Relaxed crystal structures

Co2ZrO6 (P-31m), relaxed in r2SCAN:
{"group": "P-31m", "cell": {"a": 4.78, "c": 4.536}, "sites": [["Zr", "1a", 0, 0, 0], ["Co", "2d", "1/3", "2/3", 0.5], ["O", "6k", 0.3548, 0, 0.276]]}
